La4Te2Se2HF3 (Cm)

This crystal was modelled from LuTeH (P-6m2; itself a constructed crystal) by making a 1 + 1 superlattice of Te and Se (0001) planes (on the ordered crystal's own axes), then replacing Lu by La, then replacing 75% of the H by F in an ordered pattern.

How was it computed?
Structure relaxed by HSE06 in our DFT code. Relaxed separately: r2SCAN (our DFT code) and the machine-learned potential PET-MAD-S 1.6.

Computing times, on virtual CPUs of a shared AMD EPYC server
Method | k-points | One run
HSE06 (our DFT code) | 4×4×4 | 64 s on 4 CPUs
r2SCAN (our DFT code) | 6×6×6 | 2 min on 2 CPUs
TASK (VASP) | 6×6×6 | not given
PET-MAD-S 1.6 | n/a | under 1 s on 1 CPU
One run is the wall time to compute the 12-atom cell from scratch, at fixed geometry with those k-points, plus any analysis of its bands, orbitals and charges, which differs between methods. Semilocal runs correct the energies, forces and stresses of HSE06 (our DFT code) for a coarse k-mesh, and a single run's time leaves them out.

Spin-orbit coupling is left out of the properties listed below, though the crystal holds Te. The HSE06 k-mesh is coarse, which can put its gap about 0.05 eV off.

Where are the atoms?
The crystal is monoclinic (Cm). Its primitive cell in POSCAR format:
La4Te2Se2HF3
1.0
-4.2194 0 0
0 7.3241 0.0015
2.1097 -3.6638 -8.6855
F H Se Te La
3 1 2 2 4
Direct
0.4934 0.1579 0.9868
0.2571 0.9234 0.5143
0.7547 0.4221 0.5093
0.9962 0.6649 0.9924
0.875 0.2145 0.7501
0.3772 0.7047 0.7545
0.6227 0.951 0.2455
0.124 0.4622 0.2481
0.9942 0.9923 0.9885
0.4938 0.4952 0.9875
0.756 0.756 0.512
0.2556 0.2557 0.5111

What does the calculation predict?
Band gap (eV): HSE06 gives 1.75, r2SCAN gives 1.40
Formation energy (eV/atom): HSE06 gives −2.718, r2SCAN gives −2.799, PET-MAD-S 1.6 gives −2.820
Volume per atom (Å³): HSE06 gives 22.37, r2SCAN gives 22.56, PET-MAD-S 1.6 gives 22.57
Bulk modulus (GPa): PET-MAD-S 1.6 gives 73

In HSE06 the gap is direct in this ordered cell. PBEsol in our DFT code disagrees on the band gap, giving 0.94 eV.

What is known of its stability?
At 0 K, HSE06 finds no imaginary vibration at the zone centre.